Relaxed surfaces of Cr5S6 (P-31c)

Miller indices refer to the conventional cell with roughly a = 6.0 Å, c = 11.5 Å. A slab's termination, or an adsorbate's site, needn't be the most stable one. Unless it was free, the lattice is the bulk crystal's, which may come from another functional.

A (2-1-14) slab (50 Cr and 60 S atoms, net moment 34.4 μB), relaxed in r2SCAN:
110
Lattice="10.4373 0 0 0 16.7439 0 0 0 23.3098" pbc="T T F"
S 8.711 2.271 7.246
S 5.182 2.376 7.195
S 1.794 2.509 7.203
S 1.726 10.643 7.246
S 5.256 10.748 7.195
S 8.643 10.881 7.203
Cr 7.005 3.924 7.559
Cr 10.405 3.95 7.614
Cr 3.455 4.141 7.642
S 1.631 5.785 7.627
S 5.35 5.768 7.644
Cr 0.032 12.322 7.614
Cr 3.432 12.296 7.559
Cr 6.982 12.513 7.642
S 5.087 14.14 7.644
S 8.807 14.157 7.627
Cr 1.701 8.197 7.681
Cr 5.257 8.209 7.655
Cr 5.18 16.581 7.655
Cr 8.736 16.569 7.681
S 8.694 5.717 7.773
S 1.743 14.089 7.773
S 0.023 0.244 9.293
S 3.462 0.229 9.318
S 6.97 0.25 9.279
S 3.467 8.622 9.279
S 6.975 8.601 9.318
S 10.414 8.616 9.293
Cr 1.742 1.912 9.486
Cr 0.011 6.059 9.484
Cr 6.987 6.055 9.479
Cr 8.696 10.284 9.486
Cr 3.451 14.427 9.479
Cr 10.426 14.431 9.484
Cr 5.232 1.92 9.573
Cr 5.205 10.292 9.573
Cr 8.711 1.94 9.671
Cr 1.726 10.312 9.671
S 6.951 3.597 9.943
S 3.486 11.969 9.943
S 0.036 3.581 9.956
S 3.494 3.585 9.961
S 6.943 11.957 9.961
S 10.401 11.953 9.956
S 1.701 6.344 11.313
S 5.28 6.394 11.323
S 8.684 6.41 11.269
S 8.736 14.716 11.313
S 1.754 14.782 11.269
S 5.158 14.766 11.323
Cr 3.47 7.992 11.599
Cr 6.967 16.364 11.599
Cr 1.729 3.883 11.655
Cr 5.253 3.883 11.655
Cr 0 8.069 11.655
Cr 6.967 8.146 11.711
Cr 5.184 12.255 11.655
Cr 8.709 12.255 11.655
Cr 0 16.441 11.655
Cr 3.47 16.518 11.711
S 1.701 1.422 11.997
S 5.28 1.372 11.987
S 8.684 1.356 12.041
S 1.754 9.728 12.041
S 5.158 9.744 11.987
S 8.736 9.794 11.997
S 3.494 4.181 13.349
S 6.943 12.553 13.349
S 0.036 4.185 13.354
S 6.951 4.169 13.366
S 3.486 12.541 13.366
S 10.401 12.557 13.354
Cr 8.711 5.826 13.639
Cr 1.726 14.198 13.639
Cr 5.232 5.846 13.737
Cr 5.205 14.218 13.737
Cr 0.011 1.708 13.826
Cr 6.987 1.711 13.831
Cr 1.742 5.854 13.824
Cr 3.451 10.083 13.831
Cr 10.426 10.079 13.826
Cr 8.696 14.226 13.824
S 0.023 7.522 14.017
S 3.462 7.537 13.992
S 6.97 7.517 14.031
S 3.467 15.889 14.031
S 6.975 15.909 13.992
S 10.414 15.894 14.017
S 8.694 2.049 15.537
S 1.743 10.421 15.537
Cr 8.736 7.941 15.629
Cr 1.701 16.313 15.629
S 1.631 1.982 15.683
S 5.35 1.998 15.666
Cr 3.455 3.625 15.668
Cr 10.405 3.816 15.696
Cr 5.18 7.929 15.654
S 5.087 10.37 15.666
S 8.807 10.354 15.683
Cr 6.982 11.997 15.668
Cr 0.032 12.188 15.696
Cr 5.257 16.301 15.654
Cr 7.005 3.842 15.751
Cr 3.432 12.214 15.751
S 1.794 5.257 16.106
S 5.182 5.39 16.115
S 8.711 5.495 16.064
S 8.643 13.629 16.106
S 5.256 13.762 16.115
S 1.726 13.867 16.064

A (0001) slab (20 Cr and 24 S atoms, net moment 10.4 μB), relaxed in r2SCAN:
44
Lattice="6.026 0 0 0 10.4373 0 0 0 25.9036" pbc="T T F"
Cr 6.002 0.009 7.412
S 1.997 0.001 8.679
S 5.007 1.763 8.69
S 2.004 3.506 8.655
S 5.034 5.218 8.654
S 2.021 6.949 8.651
S 5.015 8.684 8.682
Cr 2.967 1.784 9.897
Cr 0.025 3.523 9.938
Cr 3.035 5.226 9.894
Cr 0.034 6.922 9.879
Cr 2.983 8.662 9.948
Cr 6.004 0 10.035
S 3.984 0.008 11.447
S 1.014 1.756 11.444
S 4.017 3.457 11.413
S 0.996 5.232 11.425
S 4.04 6.972 11.418
S 1 8.686 11.466
Cr 6.015 3.48 12.929
Cr 3.037 5.221 12.909
Cr 3.029 8.699 12.944
Cr 3.024 1.739 12.974
Cr 6.01 6.957 12.959
Cr 6.002 10.435 12.994
S 2.013 6.97 14.437
S 5.022 1.761 14.491
S 1.999 3.463 14.46
S 5.055 5.21 14.456
S 4.999 8.684 14.486
S 2.017 10.424 14.479
Cr 3.035 5.218 15.868
Cr 2.988 1.695 15.965
Cr 0.046 3.435 16.007
Cr 0.03 6.994 15.955
Cr 2.979 8.734 16.025
Cr 6.004 10.43 16.01
S 4.005 0.001 17.25
S 1.009 1.713 17.249
S 4.032 3.456 17.213
S 1.016 5.218 17.224
S 4.024 6.972 17.222
S 0.992 8.707 17.252
Cr 3.037 5.21 18.491
